Relaxed surfaces of CdGa4P4S (Cm)

Miller indices refer to the conventional cell with roughly a = 12.9 Å, b = 3.9 Å, c = 9.5 Å, beta = 119.5°. A slab's termination, or an adsorbate's site, needn't be the most stable one. Unless it was free, the lattice is the bulk crystal's, which may come from another functional.

A (30-2) slab (6 Cd, 24 Ga, 24 P and 6 S atoms), relaxed in r2SCAN+rVV10 with the first 20 atoms held:
60
Lattice="3.8449 0 0 0 27.6065 0 0 0 24.2732" pbc="T T F"
P 0 6.93 11.08
Ga 1.922 8.264 11.083
P 0 12.555 11.06
Ga 1.922 13.864 11.08
P 0 23.425 11.132
Ga 1.922 2.82 11.188
S 0 17.718 11.172
Cd 1.922 19.41 11.157
Ga 1.922 24.753 11.199
P 0 1.494 11.279
P 1.922 4.27 12.994
Ga 0 5.578 13.015
P 1.922 26.251 13.015
Ga 0 27.585 13.018
S 1.922 9.432 13.106
Cd 0 11.124 13.092
P 1.922 15.14 13.066
Ga 0 16.468 13.134
Ga 0 22.141 13.123
P 1.922 20.815 13.214
P 0 1.429 6.787
P 0 23.432 7.019
S 0 6.482 7.116
P 0 12.286 7.058
P 0 17.89 7.168
Ga 1.922 2.488 7.506
Cd 1.922 7.956 7.653
Ga 1.922 13.418 7.652
Ga 1.922 19.037 7.722
Ga 1.922 24.491 7.677
Cd 0 0.285 9.052
P 1.922 15.215 9.145
Ga 0 16.535 9.071
P 1.922 20.862 9.082
Ga 0 22.189 9.063
P 1.922 4.106 9.208
Ga 0 5.455 9.18
Ga 0 11.152 9.167
P 1.922 9.798 9.296
S 1.922 26.106 9.272
P 0 17.989 14.927
S 0 1.228 15.018
P 0 6.854 15.009
Ga 1.922 19.333 15.042
P 0 23.591 14.973
Ga 1.922 24.92 15.015
Ga 1.922 8.181 15.145
Cd 1.922 3.029 15.2
P 0 12.569 15.182
Ga 1.922 13.901 15.16
Ga 0 10.706 16.491
Ga 0 16.301 16.532
Ga 0 27.146 16.527
Cd 0 21.749 16.614
Ga 0 5.219 16.708
P 1.922 9.548 17.038
P 1.922 26.051 17.126
P 1.922 15.204 17.16
S 1.922 20.264 17.151
P 1.922 4.19 17.465

A (010) slab (6 Cd, 24 Ga, 24 P and 6 S atoms), relaxed in r2SCAN+rVV10:
60
Lattice="9.5151 0 0 3.2728 11.2269 0 0 0 23.9923" pbc="T T F"
P 10.259 4.458 6.941
S 7.441 6.957 6.923
P 4.1 8.643 6.904
P 10.123 11.107 6.872
P 3.901 2.23 6.976
Cd 12.555 10.87 7.358
Ga 6.137 1.928 7.555
Ga 2.965 4.247 7.616
Ga 9.568 6.538 7.625
Ga 6.232 8.802 7.604
Cd 6.422 5.607 8.904
Ga 3.272 1.239 9.007
S 0.944 1.285 9.019
Ga 9.577 3.45 8.978
Ga 3.336 7.895 9.006
Ga 9.585 10.224 8.97
P 7.259 3.27 9.084
P 3.941 5.65 9.147
P 10.467 8.018 9.129
P 7.22 10.192 9.152
P 7.029 0.012 10.977
P 4.016 2.326 10.993
P 10.326 4.548 10.96
S 7.392 6.957 10.959
P 4.131 8.879 11.011
Cd 0.012 0.011 11.075
Ga 6.398 2.249 11.051
Ga 3.182 4.541 11.086
Ga 9.728 6.843 11.054
Ga 6.433 9.105 11.094
Ga 3.334 1.229 12.938
Ga 9.554 3.491 12.899
Cd 6.406 5.625 12.917
Ga 3.277 7.863 12.942
Ga 9.576 10.154 12.907
S 0.998 1.343 13.033
P 7.252 3.266 12.981
P 3.908 5.625 13.015
P 10.41 7.939 12.999
P 7.205 10.162 13.032
P 7.062 0.036 14.846
P 10.341 4.578 14.84
P 4.073 2.404 14.863
P 4.138 8.884 14.908
Ga 6.457 2.282 14.987
Ga 3.191 4.611 15.022
S 7.338 6.898 14.973
Ga 9.666 6.852 14.985
Ga 6.456 9.063 15.014
Cd 3.301 11.221 15.089
Ga 3.174 0.925 16.367
Ga 9.353 3.188 16.389
Ga 3.016 7.542 16.437
Ga 9.359 9.861 16.376
Cd 6.161 5.257 16.634
P 10.295 7.843 17.016
S 1.047 1.344 17.069
P 7.221 3.029 17.088
P 3.729 5.493 17.121
P 7.138 10.072 17.051

A (30-2) slab (6 Cd, 24 Ga, 24 P and 6 S atoms), relaxed in r2SCAN+rVV10 with the first 30 atoms held:
60
Lattice="3.8449 0 0 0 27.6065 0 0 0 25.9995" pbc="T T F"
P 1.922 26.341 10.931
Ga 0 0.043 10.951
S 1.922 3.897 11.043
Cd 0 5.589 11.029
P 1.922 9.604 11.003
P 1.922 20.716 10.952
Ga 0 22.05 10.954
Ga 0 10.932 11.07
Ga 0 16.606 11.06
P 1.922 15.279 11.15
P 0 1.318 12.938
P 0 12.43 12.886
Ga 1.922 13.764 12.889
P 0 18.055 12.866
Ga 1.922 19.364 12.886
Ga 1.922 2.646 13.005
Ga 1.922 8.32 12.994
S 0 23.218 12.978
Cd 1.922 24.91 12.963
P 0 6.994 13.085
P 1.922 4.145 14.821
Ga 0 5.479 14.824
P 1.922 9.769 14.801
Ga 0 11.078 14.821
Ga 0 0.035 14.929
S 1.922 14.932 14.913
Cd 0 16.624 14.898
P 1.922 20.639 14.873
Ga 0 21.967 14.94
P 1.922 26.315 15.02
P 1.922 3.882 7.064
Ga 0 4.948 7.59
P 0 6.981 8.754
P 0 1.146 8.916
P 0 17.73 8.933
Ga 1.922 2.404 8.965
S 0 11.932 8.98
P 0 23.374 9.02
Ga 1.922 8.029 9.369
Cd 1.922 13.451 9.493
Ga 1.922 18.883 9.501
Ga 1.922 24.527 9.563
Cd 1.922 8.289 16.69
P 0 23.483 16.74
P 0 1.47 16.799
Ga 1.922 2.778 16.807
Ga 1.922 24.821 16.84
P 0 12.08 16.901
Ga 1.922 13.422 16.928
S 0 6.659 17
P 0 18.033 17.007
Ga 1.922 19.358 16.964
Ga 0 16.074 18.211
Ga 0 21.78 18.339
Cd 0 27.222 18.434
Ga 0 4.897 18.475
P 1.922 14.936 18.74
P 1.922 3.813 19.006
P 1.922 20.69 18.958
S 1.922 25.76 18.966

A (510) slab (6 Cd, 24 Ga, 24 P and 6 S atoms), relaxed in r2SCAN+rVV10 with the first 20 atoms held:
60
Lattice="9.5151 0 0 -3.1211 11.1314 0 0 0 24.3674" pbc="T T F"
S 4.077 4.459 11.068
Ga 6.4 4.396 11.175
P 7.118 6.62 11.178
Ga 3.111 8.852 11.17
Ga 6.245 11.047 11.223
P 3.885 11.06 11.201
P 0.596 2.118 11.263
Cd 3.081 2.109 11.28
Ga -0.03 6.563 11.277
P 0.815 8.74 11.36
S 4.077 7.779 13.007
Ga 6.232 1.041 13.109
P 7.006 3.249 13.14
Ga 6.4 7.716 13.114
P -2.397 9.941 13.117
Ga -0.149 3.236 13.162
P 0.596 5.438 13.202
Cd 3.081 5.429 13.219
Ga -0.03 9.883 13.216
P 3.936 0.929 13.299
S 0.995 8.901 6.955
P 7.038 0.108 7.114
P 3.815 4.506 7.12
P 6.809 6.799 7.068
P 0.678 2.242 7.237
Cd -0.273 6.762 7.588
Ga 6.04 4.753 7.71
Ga 3.074 9.177 7.693
Ga 9.25 0.207 7.795
Ga 2.894 2.515 7.759
S 4.048 1.072 9.109
Ga 3.109 5.508 9.133
Ga 6.399 1.071 9.174
P 7.113 3.311 9.217
Ga 6.282 7.683 9.183
Cd 0.042 9.777 9.179
Ga -0.025 3.238 9.286
P 3.912 7.716 9.282
P -2.462 9.9 9.306
P 0.808 5.422 9.395
P 0.742 2.079 15.033
S 4.053 11.083 14.971
Ga 6.251 4.36 15.098
P 7.021 6.566 15.079
Ga 6.382 10.977 15.124
Ga -0.12 6.535 15.172
P 0.625 8.75 15.165
Ga 3.114 1.989 15.272
P 3.948 4.198 15.266
Cd 3.13 8.698 15.343
Ga -0.1 3.575 16.551
Ga 2.959 5.692 16.714
Ga 5.991 7.91 16.673
Ga -0.408 10.151 16.688
Cd 5.919 1.212 16.793
S 7.196 3.414 17.025
P 0.679 5.593 17.224
P -2.669 10 17.199
P 3.539 1.038 17.393
P 3.909 7.615 17.521

A (510) slab (9 Cd, 36 Ga, 36 P and 9 S atoms), relaxed in r2SCAN+rVV10 with the first 30 atoms held:
90
Lattice="9.5151 0 0 -3.1211 11.1314 0 0 0 30.1843" pbc="T T F"
S 4.077 7.779 13.007
Ga 6.232 1.041 13.109
P 7.006 3.249 13.14
Ga 6.4 7.716 13.114
P -2.397 9.941 13.117
Ga -0.149 3.236 13.162
P 0.596 5.438 13.202
Cd 3.081 5.429 13.219
Ga -0.03 9.883 13.216
P 3.936 0.929 13.299
S 4.077 11.099 14.946
Ga 6.232 4.361 15.048
P 0.724 2.13 15.056
Ga -0.149 6.556 15.101
P 7.006 6.569 15.079
P 0.596 8.759 15.141
Ga 6.4 11.036 15.053
Ga 3.091 2.072 15.155
P 3.936 4.249 15.238
Cd 3.081 8.749 15.157
S 7.198 3.288 16.885
Ga 0.006 3.225 16.992
P 0.724 5.45 16.995
Ga 6.232 7.681 16.987
P -2.509 9.889 17.018
Ga -0.149 9.876 17.04
P 3.717 0.948 17.08
Cd 6.202 0.938 17.096
Ga 3.091 5.392 17.094
P 3.936 7.57 17.177
S 0.992 8.915 6.926
P 6.794 6.815 7.037
P 7.028 0.125 7.091
P 3.8 4.524 7.088
P 0.665 2.257 7.201
Cd -0.291 6.789 7.57
Ga 2.878 2.536 7.74
Ga 6.021 4.772 7.69
Ga 3.065 9.196 7.683
Ga 9.237 0.229 7.779
S 4.031 1.097 9.095
Ga 6.381 1.098 9.143
Ga 3.096 5.53 9.098
Ga 6.262 7.705 9.145
Cd 0.038 9.799 9.141
Ga -0.054 3.268 9.233
P 7.088 3.338 9.208
P 3.896 7.736 9.277
P -2.466 9.914 9.281
P 0.796 5.441 9.37
S 4.051 4.48 11.031
P 7.11 6.648 11.137
P 0.569 2.147 11.205
Ga 6.38 4.419 11.184
Ga 3.106 8.862 11.186
P 3.879 11.085 11.16
Ga 6.261 11.051 11.208
Cd 3.064 2.112 11.289
Ga -0.029 6.559 11.269
P 0.8 8.757 11.322
Ga -0.008 6.553 18.928
S 7.171 6.639 18.893
Ga 6.212 10.996 18.931
P 0.602 2.082 18.987
Ga 2.972 2.078 18.967
Ga 3.1 8.711 19.049
P 0.714 8.782 18.959
Cd 6.204 4.246 19.06
P 3.702 4.294 19.055
P 3.914 10.909 19.164
S -2.354 9.925 20.804
P 3.847 0.923 20.858
Ga -0.149 3.2 20.941
P 0.611 5.41 20.906
Ga 2.981 5.382 21.025
P 3.731 7.594 21.014
Ga -0.025 9.819 20.96
Ga 6.212 0.833 21.134
P 7.062 3.035 21.113
Cd 6.229 7.557 21.231
Ga 3.008 2.414 22.382
Ga -0.414 6.751 22.507
Ga 2.692 8.997 22.531
Cd 9.025 0.059 22.623
Ga 6.069 4.534 22.557
S 0.791 2.257 22.87
P 0.432 8.844 23.038
P 3.788 4.428 23.067
P 3.529 11.008 23.247
P 7.03 6.444 23.381

A (30-2) slab (9 Cd, 36 Ga, 36 P and 9 S atoms), relaxed in r2SCAN+rVV10 with the first 30 atoms held:
90
Lattice="3.8449 0 0 0 27.6065 0 0 0 30.0776" pbc="T T F"
P 1.922 4.27 12.994
Ga 0 5.578 13.015
P 1.922 26.251 13.015
Ga 0 27.585 13.018
S 1.922 9.432 13.106
Cd 0 11.124 13.092
P 1.922 15.14 13.066
Ga 0 16.468 13.134
Ga 0 22.141 13.123
P 1.922 20.815 13.214
P 0 17.966 14.95
P 0 23.591 14.929
Ga 1.922 24.899 14.949
S 0 1.147 15.041
Cd 1.922 2.839 15.027
P 0 6.854 15.001
Ga 1.922 19.3 14.952
Ga 1.922 8.182 15.068
P 0 12.529 15.148
Ga 1.922 13.856 15.058
P 1.922 9.68 16.884
Ga 0 11.014 16.887
P 1.922 15.305 16.864
Ga 0 16.614 16.884
P 1.922 26.175 16.936
Ga 0 5.57 16.992
S 1.922 20.468 16.976
Cd 0 22.16 16.961
Ga 0 27.503 17.003
P 1.922 4.244 17.083
P 0 1.425 6.754
P 0 12.259 7.013
P 0 23.429 6.992
S 0 6.459 7.083
P 0 17.862 7.143
Ga 1.922 2.474 7.486
Cd 1.922 7.927 7.635
Ga 1.922 13.384 7.627
Ga 1.922 19.004 7.712
Ga 1.922 24.482 7.66
Cd 0 0.265 9.009
Ga 0 16.484 9.027
Ga 0 22.172 9.028
Ga 0 5.429 9.145
Ga 0 11.13 9.117
P 1.922 15.165 9.137
P 1.922 20.842 9.059
P 1.922 4.084 9.195
P 1.922 9.78 9.267
S 1.922 26.101 9.253
P 0 6.911 11.038
P 0 12.505 11.024
Ga 1.922 8.27 11.064
Ga 1.922 13.828 11.098
S 0 17.686 11.109
Cd 1.922 19.4 11.149
P 0 23.409 11.09
P 0 1.471 11.24
Ga 1.922 2.816 11.196
Ga 1.922 24.762 11.196
Ga 1.922 2.738 18.825
P 0 6.989 18.838
Ga 1.922 8.316 18.82
P 0 1.372 18.866
S 0 12.16 18.938
Cd 1.922 13.882 18.918
P 0 17.854 18.925
Ga 1.922 19.192 18.918
Ga 1.922 24.89 18.941
P 0 23.544 19.056
P 1.922 20.714 20.724
S 1.922 3.967 20.846
P 1.922 9.583 20.822
P 1.922 26.323 20.806
Ga 0 0.044 20.866
Ga 0 22.057 20.869
Cd 0 5.75 21.05
Ga 0 10.908 20.967
P 1.922 15.298 21.024
Ga 0 16.629 21.025
Ga 1.922 13.42 22.32
Ga 1.922 19.045 22.346
Ga 1.922 2.282 22.361
Cd 1.922 24.461 22.429
Ga 1.922 7.957 22.53
P 0 12.266 22.869
P 0 1.191 22.967
P 0 17.958 22.999
S 0 22.98 22.983
P 0 6.937 23.299

A (010) slab (9 Cd, 36 Ga, 36 P and 9 S atoms), relaxed in r2SCAN+rVV10 with the first 30 atoms held:
90
Lattice="9.5151 0 0 3.2728 11.2269 0 0 0 29.7597" pbc="T T F"
Ga 3.279 1.163 12.957
S 0.956 1.287 12.957
P 7.209 3.194 12.957
Ga 9.505 3.414 12.957
Cd 6.354 5.533 12.957
P 3.868 5.551 12.957
Ga 3.243 7.781 12.957
P 10.391 7.895 12.957
P 7.157 10.115 12.957
Ga 9.518 10.089 12.957
Ga 6.364 2.168 14.88
P 3.997 2.282 14.88
Ga 3.124 4.475 14.88
P 10.279 4.501 14.88
Ga 9.673 6.776 14.88
S 7.35 6.901 14.88
P 4.088 8.807 14.88
Ga 6.384 9.028 14.88
Cd 12.748 11.146 14.88
P 10.262 11.165 14.88
Ga 3.279 1.163 16.802
S 0.956 1.287 16.802
P 7.209 3.194 16.802
Ga 9.505 3.414 16.802
Cd 6.354 5.533 16.802
P 3.868 5.551 16.802
Ga 3.243 7.781 16.802
P 10.391 7.895 16.802
P 7.157 10.115 16.802
Ga 9.518 10.089 16.802
P 10.2 4.379 6.947
S 7.386 6.877 6.918
P 4.045 8.57 6.89
P 10.077 11.028 6.875
P 3.855 2.15 6.966
Cd 12.514 10.804 7.333
Ga 6.091 1.853 7.543
Ga 2.914 4.167 7.595
Ga 9.516 6.466 7.616
Ga 6.18 8.73 7.579
Cd 6.372 5.531 8.903
S 0.901 1.215 8.994
Ga 3.23 1.167 9.005
Ga 9.529 3.38 8.994
Ga 3.287 7.822 8.996
Ga 9.542 10.153 8.979
P 7.21 3.195 9.073
P 3.889 5.575 9.117
P 10.417 7.943 9.119
P 7.175 10.116 9.122
P 3.968 2.248 10.996
Ga 6.349 2.171 11.029
Ga 3.126 4.456 11.043
P 10.267 4.47 10.989
Ga 9.676 6.765 11.037
S 7.34 6.871 10.963
P 4.082 8.794 11.006
Ga 6.381 9.019 11.046
P 10.245 11.158 10.999
Cd 12.743 11.151 11.019
Ga 6.349 2.171 18.731
Ga 3.126 4.456 18.717
Ga 9.676 6.765 18.723
Ga 6.381 9.019 18.714
Cd 12.743 11.151 18.741
P 3.968 2.248 18.764
P 10.267 4.47 18.771
S 7.34 6.871 18.796
P 4.082 8.794 18.754
P 10.245 11.158 18.76
P 3.889 5.575 20.642
P 10.417 7.943 20.641
P 7.175 10.116 20.638
P 7.21 3.195 20.687
S 0.901 1.215 20.766
Ga 3.23 1.167 20.755
Ga 9.529 3.38 20.766
Ga 3.287 7.822 20.764
Ga 9.542 10.153 20.78
Cd 6.372 5.531 20.856
Ga 9.516 6.466 22.144
Ga 6.091 1.853 22.217
Ga 2.914 4.167 22.165
Ga 6.18 8.73 22.181
Cd 12.514 10.804 22.426
P 3.855 2.15 22.794
P 10.2 4.379 22.812
S 7.386 6.877 22.841
P 4.045 8.57 22.869
P 10.077 11.028 22.884
